Relaxed crystal structures

Cu2CdSiSe4 (Pmn21), relaxed in HSE06:
{"group": "Pmn2_1", "cell": {"a": 8.045, "b": 6.865, "c": 6.597}, "sites": [["Cu", "4b", 0.2527, 0.1769, 0], ["Cd", "2a", 0, 0.6501, 0.0066], ["Si", "2a", 0, 0.3217, 0.5076], ["Se", "2a", 0, 0.2952, 0.1606], ["Se", "2a", 0, 0.6422, 0.6029], ["Se", "4b", 0.2272, 0.1594, 0.6318]]}

Cu2MgSiS4 (Pmn21), relaxed in HSE06:
{"group": "Pmn2_1", "cell": {"a": 7.572, "b": 6.47, "c": 6.198}, "sites": [["Cu", "4b", 0.2475, 0.1772, 0], ["Mg", "2a", 0, 0.3457, 0.4892], ["Si", "2a", 0, 0.6776, 0.992], ["S", "2a", 0, 0.3632, 0.8872], ["S", "2a", 0, 0.6924, 0.3366], ["S", "4b", 0.228, 0.8355, 0.8727]]}
